Relaxed surfaces of CuGeAsS (R3m)

Miller indices refer to the conventional cell with roughly a = 3.9 Å, c = 19.0 Å. A slab's termination, or an adsorbate's site, needn't be the most stable one. Unless it was free, the lattice is the bulk crystal's, which may come from another functional.

A (0001) slab (2 As, 2 Cu, 2 Ge and 2 S atoms), relaxed in RPBE with the first 5 atoms held:
8
Lattice="3.9376 0 0 -1.9688 3.41 0 0 0 24.4736" pbc="T T F"
Cu 0 0 6.215
S 1.969 1.137 6.328
Ge 1.969 1.137 8.658
As 0 2.273 9.754
Cu 0 2.273 12.22
S 0 0 12.754
Ge 0 0 15.047
As 1.969 1.137 16.145

A (0001) slab with C added as an adsorbate (6 As, 1 C, 6 Cu, 6 Ge and 6 S atoms), relaxed in RPBE with the first 15 atoms held:
25
Lattice="0 6.8201 0 -5.9064 3.41 0 0 0 24.4736" pbc="T T F"
As -1.969 1.137 5.797
As -3.938 4.547 5.797
As 0 4.547 5.797
Ge 0 0 6.896
Ge -1.969 3.41 6.896
Ge -3.938 6.82 6.896
S 0 0 9.188
S -1.969 3.41 9.188
S -3.938 6.82 9.188
Cu -3.938 2.273 9.754
Cu 0 2.273 9.754
Cu -1.969 5.683 9.754
As -3.938 2.273 12.22
As 0 2.273 12.22
As -1.969 5.683 12.22
Ge -3.935 4.541 13.215
Ge -1.968 1.145 13.29
Ge -0.029 4.565 13.475
S -3.896 4.514 15.524
C -0.289 5.026 15.451
Cu -0.109 0.103 15.6
S -2.027 1.32 15.645
Cu -1.778 3.624 15.812
Cu -3.737 6.704 15.993
S -5.66 7.521 16.828

A (0001) slab with C added as an adsorbate (6 As, 1 C, 6 Cu, 6 Ge and 6 S atoms), relaxed in RPBE with the first 15 atoms held:
25
Lattice="0 6.8201 0 -5.9064 3.41 0 0 0 24.4736" pbc="T T F"
As -1.969 1.137 5.797
As -3.938 4.547 5.797
As 0 4.547 5.797
Ge 0 0 6.896
Ge -1.969 3.41 6.896
Ge -3.938 6.82 6.896
S 0 0 9.188
S -1.969 3.41 9.188
S -3.938 6.82 9.188
Cu -3.938 2.273 9.754
Cu 0 2.273 9.754
Cu -1.969 5.683 9.754
As -3.938 2.273 12.22
As 0 2.273 12.22
As -1.969 5.683 12.22
Ge -0.009 4.546 13.247
Ge -1.974 7.95 13.247
Ge -3.93 4.551 13.509
C -4.405 4.277 15.508
S -0.162 4.422 15.561
Cu -0.133 6.743 15.613
S -2.158 7.879 15.561
Cu -2.169 3.323 15.837
Cu -4.113 6.69 15.837
S -3.552 4.769 16.935

A (0001) slab (6 As, 6 Cu, 6 Ge and 6 S atoms), relaxed in RPBE with the first 15 atoms held:
24
Lattice="0 6.8201 0 -5.9064 3.41 0 0 0 24.4736" pbc="T T F"
As -1.969 1.137 5.797
As -3.938 4.547 5.797
As 0 4.547 5.797
Ge 0 0 6.896
Ge -1.969 3.41 6.896
Ge -3.938 6.82 6.896
S 0 0 9.188
S -1.969 3.41 9.188
S -3.938 6.82 9.188
Cu -3.938 2.273 9.754
Cu 0 2.273 9.754
Cu -1.969 5.683 9.754
As -3.938 2.273 12.22
As 0 2.273 12.22
As -1.969 5.683 12.22
Ge -1.968 1.137 13.307
Ge -3.938 4.547 13.308
Ge 0 4.546 13.316
S -1.962 1.133 15.637
S -3.932 4.543 15.637
S -5.9 7.952 15.648
Cu -5.9 3.41 15.75
Cu -1.967 3.405 15.749
Cu -3.928 6.815 15.748

A (0001) slab with N added as an adsorbate (6 As, 6 Cu, 6 Ge, 1 N and 6 S atoms), relaxed in RPBE with the first 15 atoms held:
25
Lattice="0 6.8201 0 -5.9064 3.41 0 0 0 24.4736" pbc="T T F"
As -1.969 1.137 5.797
As -3.938 4.547 5.797
As 0 4.547 5.797
Ge 0 0 6.896
Ge -1.969 3.41 6.896
Ge -3.938 6.82 6.896
S 0 0 9.188
S -1.969 3.41 9.188
S -3.938 6.82 9.188
Cu -3.938 2.273 9.754
Cu 0 2.273 9.754
Cu -1.969 5.683 9.754
As -3.938 2.273 12.22
As 0 2.273 12.22
As -1.969 5.683 12.22
Ge -1.955 1.135 13.232
Ge -5.898 7.945 13.232
Ge -3.995 4.58 13.575
S -1.808 7.84 15.567
S -5.725 7.876 15.567
Cu -3.767 6.724 15.843
Cu -5.738 10.131 15.843
Cu -1.515 3.148 16.301
S -4.082 4.63 16.631
N -2.872 3.932 17.318

A (0001) slab with N added as an adsorbate (6 As, 6 Cu, 6 Ge, 1 N and 6 S atoms), relaxed in RPBE with the first 15 atoms held:
25
Lattice="0 6.8201 0 -5.9064 3.41 0 0 0 24.4736" pbc="T T F"
Cu 0 0 6.215
Cu -1.969 3.41 6.215
Cu -3.938 6.82 6.215
S -1.969 1.137 6.328
S -3.938 4.547 6.328
S 0 4.547 6.328
Ge -1.969 1.137 8.658
Ge -3.938 4.547 8.658
Ge 0 4.547 8.658
As -3.938 2.273 9.754
As 0 2.273 9.754
As -1.969 5.683 9.754
Cu -3.938 2.273 12.22
Cu 0 2.273 12.22
Cu -1.969 5.683 12.22
S -5.895 3.408 12.726
S -1.983 3.409 12.653
S -3.931 6.818 12.885
Ge -2.145 3.353 14.926
Ge -5.765 3.41 15.025
Ge -3.927 7.132 15.214
N -3.931 3.792 15.547
As -1.757 1.294 16.164
As -0.366 4.682 16.165
As -3.468 5.221 16.701

A (0001) slab with H added as an adsorbate (6 As, 6 Cu, 6 Ge, 1 H and 6 S atoms), relaxed in RPBE with the first 15 atoms held:
25
Lattice="0 6.8201 0 -5.9064 3.41 0 0 0 24.4736" pbc="T T F"
As -1.969 1.137 5.797
As -3.938 4.547 5.797
As 0 4.547 5.797
Ge 0 0 6.896
Ge -1.969 3.41 6.896
Ge -3.938 6.82 6.896
S 0 0 9.188
S -1.969 3.41 9.188
S -3.938 6.82 9.188
Cu -3.938 2.273 9.754
Cu 0 2.273 9.754
Cu -1.969 5.683 9.754
As -3.938 2.273 12.22
As 0 2.273 12.22
As -1.969 5.683 12.22
Ge -1.969 1.136 13.256
Ge 0 4.547 13.256
Ge -3.937 4.547 13.545
S -1.967 1.138 15.607
S -5.904 7.958 15.607
Cu -5.849 3.443 15.962
Cu -2.023 3.444 15.961
Cu -3.935 6.756 15.961
S -3.936 4.548 16.728
H -3.937 4.547 18.098

A (0001) slab with H added as an adsorbate (6 As, 6 Cu, 6 Ge, 1 H and 6 S atoms), relaxed in RPBE with the first 15 atoms held:
25
Lattice="0 6.8201 0 -5.9064 3.41 0 0 0 24.4736" pbc="T T F"
Cu 0 0 6.215
Cu -1.969 3.41 6.215
Cu -3.938 6.82 6.215
S -1.969 1.137 6.328
S -3.938 4.547 6.328
S 0 4.547 6.328
Ge -1.969 1.137 8.658
Ge -3.938 4.547 8.658
Ge 0 4.547 8.658
As -3.938 2.273 9.754
As 0 2.273 9.754
As -1.969 5.683 9.754
Cu -3.938 2.273 12.22
Cu 0 2.273 12.22
Cu -1.969 5.683 12.22
S -1.963 3.406 12.776
S -3.938 6.827 12.776
S -0.006 6.817 12.776
Ge -1.813 3.32 15.048
Ge -0.156 6.73 15.048
Ge -3.938 7 15.048
As -3.938 4.547 15.704
As -1.969 1.137 16.254
As 0 4.547 16.254
H -3.938 4.547 17.236

A (0001) slab (3 As, 3 Cu, 3 Ge and 3 S atoms), relaxed in r2SCAN+rVV10 with the first 4 atoms held:
12
Lattice="3.8264 0 0 -1.9132 3.3138 0 0 0 30.4943" pbc="T T F"
Cu 0 2.209 13.316
S 0 0 13.886
Ge 0 0 16.104
As 1.913 1.105 17.179
Cu 0 0 7.502
S 1.913 1.105 7.585
Ge 1.913 1.105 9.863
As 0 2.209 10.935
Cu 1.913 1.105 19.582
S 0 2.209 20.117
Ge 0 2.209 22.363
As 0 0 23.443

A (12-32) slab (9 As, 9 Cu, 9 Ge and 9 S atoms), relaxed in r2SCAN+rVV10 with the first 12 atoms held:
36
Lattice="7.6505 0 0 -1.909 8.3383 0 0 0 24.4099" pbc="T T F"
S 2.104 2.941 10.794
As 5.79 3.037 10.817
Ge 0.293 4.188 11.088
Cu 3.845 4.376 11.133
S -1.719 8.207 12.036
As 1.967 8.303 12.058
Ge 6.03 1.116 12.33
Cu 1.931 1.304 12.374
S 4.018 5.135 13.277
As 0.053 5.231 13.3
Ge 2.207 6.382 13.571
Cu 5.759 6.57 13.616
As 5.933 3.702 6.857
S 2.306 3.884 6.968
Ge 0.367 4.412 7.781
Cu 4.12 4.75 7.921
As 3.838 0.764 8.08
S 0.174 0.807 8.363
Ge 5.905 1.962 8.547
Cu 1.918 2.268 8.563
As 0.105 6.087 9.545
S 4.019 6.099 9.662
Ge 2.166 7.411 9.77
Cu 5.785 7.508 9.864
S 2.087 2.143 14.474
As 5.762 2.069 14.591
Ge 0.188 3.328 14.872
Cu 3.841 3.562 14.981
Cu 2.012 0.181 15.486
S 5.885 7.38 15.717
As 2.142 7.431 15.791
Ge 6.105 0.42 16.498
Ge 2.202 5.184 16.699
Cu 5.986 5.37 16.656
S 4.113 4.249 17.148
As 0.175 4.003 17.188

A (01-12) slab (5 As, 5 Cu, 5 Ge and 5 S atoms), relaxed in r2SCAN+rVV10 with the first 4 atoms held:
20
Lattice="3.8264 0 0 0 6.6248 0 0 0 27.4877" pbc="T T F"
S 0 4.195 13.318
As 1.913 1.043 13.375
Ge 0 6.287 14.058
Cu 1.913 3.29 14.169
As 1.913 3.255 6.951
S 0 6.447 7.188
Ge 0 1.99 7.757
Cu 1.913 5.483 7.919
As 0 2.147 10.232
S 1.913 5.282 10.216
Ge 1.913 0.796 10.921
Cu 0 4.395 11.056
S 1.913 3.122 16.416
As 0 6.559 16.492
Ge 1.913 5.208 17.249
Cu 0 2.223 17.278
S 0 2.212 19.539
Cu 1.913 1.138 19.736
As 1.913 5.433 19.653
Ge 0 4.225 20.753

A (1 2 -3 11) slab (11 As, 11 Cu, 11 Ge and 11 S atoms), relaxed in r2SCAN+rVV10 with the first 15 atoms held:
44
Lattice="8.554 0 0 -4.2748 9.175 0 0 0 24.8374" pbc="T T F"
As 1.664 5.607 10.704
Cu 2.548 1.206 11.106
S 4.105 2.873 11.108
Ge 0.594 7.702 11.413
As 6.795 0.023 11.713
Cu 3.403 4.796 12.115
S 4.961 6.463 12.117
Ge 5.725 2.118 12.422
As -0.904 3.613 12.722
S 1.537 0.879 13.126
Cu 4.259 8.386 13.124
Ge -1.974 5.708 13.431
As -0.048 7.203 13.731
Cu 0.836 2.802 14.133
S 2.393 4.469 14.135
S 0.861 6.841 6.99
Ge 0.826 3.338 7.361
As 3.133 3.911 7.825
Cu -0.53 5.427 7.794
S 5.818 1.178 8.091
Cu 0.303 8.506 8.349
Ge 2.526 6.16 8.404
As 4.342 7.715 8.395
Cu 4.983 3.048 9.034
S -1.991 4.761 9.235
Ge 7.489 0.439 9.361
As 0.837 2.015 9.549
Cu -2.741 6.809 10.021
S -1.075 8.424 10.12
Ge -0.195 4.037 10.431
Ge 3.142 0.094 14.469
As 4.979 1.692 14.729
S 3.275 7.888 15.121
Cu 1.602 6.307 15.204
Cu 6.972 0.771 15.467
Ge 4.038 3.848 15.53
As 5.929 5.427 15.773
S -0.378 2.451 16.175
Cu -0.552 4.648 16.482
Ge 1.66 1.935 16.738
As -1.776 8.868 16.784
Ge 4.672 7.364 16.885
S 1.279 5.51 17.337
As 2.768 3.866 17.72

A (11-29) slab (8 As, 8 Cu, 8 Ge and 8 S atoms), relaxed in r2SCAN+rVV10 with the first 12 atoms held:
32
Lattice="6.6276 0 0 -1.1046 8.4824 0 0 0 25.2062" pbc="T T F"
As 5.523 1.534 11.093
Cu 2.209 4.583 11.296
S 0 5.003 11.682
Ge 3.314 7.931 11.774
As 2.209 0.24 12.501
Cu 5.523 3.288 12.705
S 3.314 3.708 13.091
Ge 0 6.636 13.183
As 4.418 7.427 13.91
Cu 2.209 1.994 14.114
S 0 2.413 14.499
Ge 3.314 5.341 14.592
S 4.307 0.585 7.341
Ge 0.675 2.441 7.483
Cu 6.349 0.126 7.826
As 5.605 4.075 8.139
Cu 2.407 7.571 8.753
Ge 4.382 2.209 8.951
S 0.138 7.575 8.968
As 2.116 2.928 9.544
Cu 5.611 5.763 9.803
S 3.381 6.271 10.288
Ge 1.131 0.864 10.394
As 1.032 6.019 15.368
Cu 5.824 0.602 15.564
S 3.508 0.89 15.818
Ge -0.111 3.931 16.113
Cu 0.684 8.08 16.394
Ge 2.862 2.795 16.61
As 4.276 4.753 16.779
S 0.213 0.568 17.589
As 0.903 2.659 18.054

A (21-34) slab (9 As, 9 Cu, 9 Ge and 9 S atoms), relaxed in r2SCAN+rVV10 with the first 16 atoms held:
36
Lattice="6.6248 0 0 2.2101 9.8796 0 0 0 25.5589" pbc="T T F"
Cu 1.085 3.462 10.614
Ge 5.187 8.473 10.7
As 5.464 3.965 11.229
S 3.096 8.94 11.273
Cu 2.19 6.92 11.824
Ge 4.082 2.051 11.91
As 6.569 7.423 12.439
S 1.991 2.519 12.483
Cu 1.085 0.498 13.034
Ge 5.187 5.509 13.12
As 5.464 1.001 13.649
S 3.096 5.976 13.693
Cu 2.19 3.956 14.244
Ge 6.292 8.966 14.33
As 6.569 4.459 14.859
S 4.201 9.434 14.903
S 1.926 8.497 7.483
Ge 4.077 8.856 7.77
Ge 2.852 1.485 8.037
As 5.328 6.947 8.794
Cu 7.717 6.926 8.788
S 0.841 1.995 8.949
Ge 4.079 4.751 9.227
Cu 8.76 9.817 9.367
As 4.271 0.53 9.992
S 2.06 5.444 10.123
Cu 3.183 7.394 15.524
Ge 5.342 2.537 15.625
S 3.145 2.986 16.075
As 7.606 8.061 16.22
Cu 1.764 1.245 16.259
Ge 6.393 6.008 16.729
Cu 3.071 4.856 17.209
S 4.308 6.62 17.372
As 6.711 2.193 17.636
As 7.545 4.377 18.204

A (01-15) slab (6 As, 6 Cu, 6 Ge and 6 S atoms), relaxed in r2SCAN+rVV10 with the first 8 atoms held:
24
Lattice="3.8264 0 0 1.9132 8.3373 0 0 0 28.0215" pbc="T T F"
S 3.826 0.699 12.035
Cu 3.826 7.878 12.485
As 1.913 3.898 13.389
Ge 3.826 2.361 13.504
S 3.826 6.841 14.517
Cu 1.913 5.683 14.967
As 3.826 1.703 15.871
Ge 1.913 0.166 15.987
S 3.826 5.094 7.192
Cu 1.913 4.266 7.913
As 3.826 0.027 8.143
Ge 3.826 6.927 8.512
S 1.913 2.846 9.627
Cu 3.826 1.607 9.937
As 3.826 6.125 10.872
Ge 1.913 4.608 11.035
S 1.913 4.696 17.015
Cu 3.826 3.537 17.453
As 3.826 7.826 18.337
Ge 1.913 6.293 18.593
Cu 1.913 1.585 19.345
S 3.826 2.648 19.537
As 1.913 5.771 20.952
Ge 3.826 4.209 21.243

A (11-20) slab (7 As, 7 Cu, 7 Ge and 7 S atoms), relaxed in r2SCAN+rVV10:
28
Lattice="6.6248 0 0 -2.2101 6.2482 0 0 0 25.6193" pbc="T T F"
As 1.905 5.507 6.831
S -0.154 2.094 6.852
Ge 1.543 3.254 7.547
Cu 6.176 0.037 7.65
Cu -0.898 3.035 8.802
As 3.325 2.316 8.945
Ge 0.834 6.116 8.904
S -1.25 5.299 9.04
S -0.086 2.263 10.872
Ge 2.012 3.029 10.913
As 2.184 5.474 10.877
Cu -2.186 6.231 10.897
As 3.372 2.299 12.81
Cu -0.999 3.101 12.81
S -1.276 5.378 12.81
Ge 0.82 6.106 12.81
S -0.086 2.263 14.747
Ge 2.012 3.029 14.706
As 2.184 5.474 14.743
Cu -2.186 6.231 14.723
S -1.25 5.299 16.58
As 3.325 2.316 16.675
Ge 0.834 6.116 16.715
Cu -0.898 3.035 16.817
Cu 6.176 0.037 17.969
Ge 1.543 3.254 18.072
S -0.154 2.094 18.767
As 1.905 5.507 18.788

A (01-18) slab (7 As, 7 Cu, 7 Ge and 7 S atoms), relaxed in r2SCAN+rVV10 with the first 14 atoms held:
28
Lattice="3.8264 0 0 0 10.8211 0 0 0 27.6674" pbc="T T F"
S 0 9.33 10.895
As 0 4.018 11.034
Cu 1.913 8.099 11.067
Ge 0 10.611 12.707
S 1.913 6.624 12.808
As 1.913 1.312 12.947
Cu 0 5.393 12.98
Ge 1.913 7.904 14.619
S 0 3.918 14.72
Cu 1.913 2.687 14.893
As 0 9.427 14.86
Ge 0 5.198 16.532
S 1.913 1.212 16.633
As 1.913 6.721 16.772
S 0 3.995 7.212
Cu 1.913 3.045 7.685
S 1.913 1.2 8.952
Ge 0 5.429 8.964
As 1.913 6.906 8.959
Cu 0 0.223 9.5
Ge 1.913 2.528 10.824
Cu 0 0.011 16.817
Cu 1.913 8.525 18.237
Ge 1.913 2.514 18.468
As 0 4.051 18.698
S 0 9.502 18.651
Ge 0 10.723 20.609
As 1.913 1.463 20.675

A (31-45) slab (12 As, 12 Cu, 12 Ge and 12 S atoms), relaxed in r2SCAN+rVV10 with the first 18 atoms held:
48
Lattice="6.6248 0 0 -3.3096 13.3922 0 0 0 25.7856" pbc="T T F"
Cu 2.19 7.111 11.007
S -2.424 12.626 11.169
Ge 4.082 2.269 11.533
As -0.056 7.667 11.575
Cu 3.295 10.664 11.9
S 1.991 2.787 12.062
Ge -1.438 5.822 12.426
As 1.049 11.22 12.467
Cu 1.085 0.825 12.792
S 3.096 6.34 12.954
Ge -0.333 9.375 13.318
As 5.464 1.381 13.36
Cu 2.19 4.378 13.685
S -2.424 9.893 13.847
Ge 0.772 12.928 14.211
As -0.056 4.934 14.253
Cu 3.295 7.931 14.578
S 1.991 0.054 14.739
S 2.962 11.84 7.408
Ge 2.784 1.218 7.705
Ge -1.518 12.159 7.743
S 0.82 1.914 8.607
Cu 2.137 10.375 8.819
Ge 4.196 5.571 8.871
As -0.245 10.337 8.878
Cu 3.208 13.295 9.206
S 2.043 5.502 9.456
Ge -1.549 8.238 9.619
As 4.245 0.561 9.744
Cu 1.134 3.545 10.084
S 3.084 9.077 10.34
As 5.424 4.164 10.639
Ge -0.307 12.066 10.658
As 1.083 8.686 15.088
Ge 5.234 2.915 15.263
Cu -2.198 11.442 15.501
S 2.994 3.519 15.653
Cu 1.486 1.853 15.988
Ge -0.103 6.761 16.013
As 2.278 12.34 16.061
S 4.319 7.173 16.476
Cu 2.927 5.448 16.688
As 6.052 1.412 17.03
Ge 0.89 10.329 16.957
Cu 4.24 9.144 17.446
S -1.202 10.959 17.51
As 1.287 6.563 18.023
As 2.084 8.781 18.487

A (02-27) slab (8 As, 8 Cu, 8 Ge and 8 S atoms), relaxed in r2SCAN+rVV10 with the first 12 atoms held:
32
Lattice="3.8264 0 0 1.9132 14.6907 0 0 0 25.1693" pbc="T T F"
Cu 3.826 2.967 10.527
As 3.826 7.414 10.682
Ge 1.913 5.919 11.055
S 1.913 10.506 11.296
Cu 3.826 9.44 11.936
As 3.826 13.888 12.091
Ge 1.913 12.392 12.464
S 3.826 2.289 12.705
Cu 1.913 1.223 13.344
As 1.913 5.67 13.499
Ge 3.826 4.175 13.873
S 3.826 8.762 14.114
S 3.826 5.906 7.181
As 1.913 9.279 7.667
Cu 1.913 5.186 8.001
Ge 3.826 7.895 8.246
S 3.826 12.308 8.578
As 3.826 0.977 9.096
Cu 1.913 11.22 9.094
Ge 3.826 14.279 9.641
S 1.913 3.998 9.895
Cu 1.913 7.722 14.77
As 1.913 12.083 14.899
Ge 3.826 10.618 15.387
S 1.913 0.73 15.563
Cu 1.913 14.321 15.567
As 3.826 3.89 16.285
Cu 3.826 6.134 16.878
S 1.913 7.233 16.978
Ge 1.913 2.494 17.091
As 3.826 10.556 17.817
Ge 1.913 9.075 18.344

A (01-13) slab (11 As, 11 Cu, 11 Ge and 11 S atoms), relaxed in r2SCAN+rVV10 with the first 17 atoms held:
44
Lattice="3.8264 0 0 1.9132 21.2108 0 0 0 24.9373" pbc="T T F"
As 3.826 7.875 10.565
Cu 3.826 3.427 10.706
Ge 1.913 6.408 11.037
S 1.913 11.001 10.973
As 3.826 14.428 11.541
Cu 3.826 9.98 11.682
S 1.913 17.554 11.949
Ge 1.913 12.961 12.013
As 3.826 20.98 12.516
Cu 3.826 16.532 12.657
S 3.826 2.895 12.925
Ge 1.913 19.513 12.988
As 1.913 6.322 13.492
Cu 1.913 1.874 13.633
S 3.826 9.448 13.9
Ge 3.826 4.855 13.964
As 1.913 12.875 14.468
S 3.826 6.138 7.173
As 1.913 9.541 7.444
Cu 1.913 5.477 8.039
Ge 3.826 8.194 8.103
S 3.826 12.639 8.143
As 1.913 16.036 8.456
Cu 1.913 11.577 8.731
Ge 3.826 14.67 9.075
S 3.826 19.145 9.147
As 3.826 1.343 9.418
Cu 1.913 18.099 9.723
S 1.913 4.417 10.009
Ge 3.826 21.2 10.042
Cu 1.913 8.458 14.627
S 3.826 16.23 14.908
Ge 3.826 11.414 15.029
Cu 1.913 15.144 14.983
As 1.913 19.412 15.437
Cu 3.826 0.484 15.893
S 1.913 1.592 15.883
Ge 3.826 18.084 16.302
As 3.826 4.774 16.392
Cu 3.826 7.053 16.828
S 1.913 8.145 16.869
Ge 1.913 3.442 17.295
As 3.826 11.519 17.458
Ge 1.913 10.084 18.097
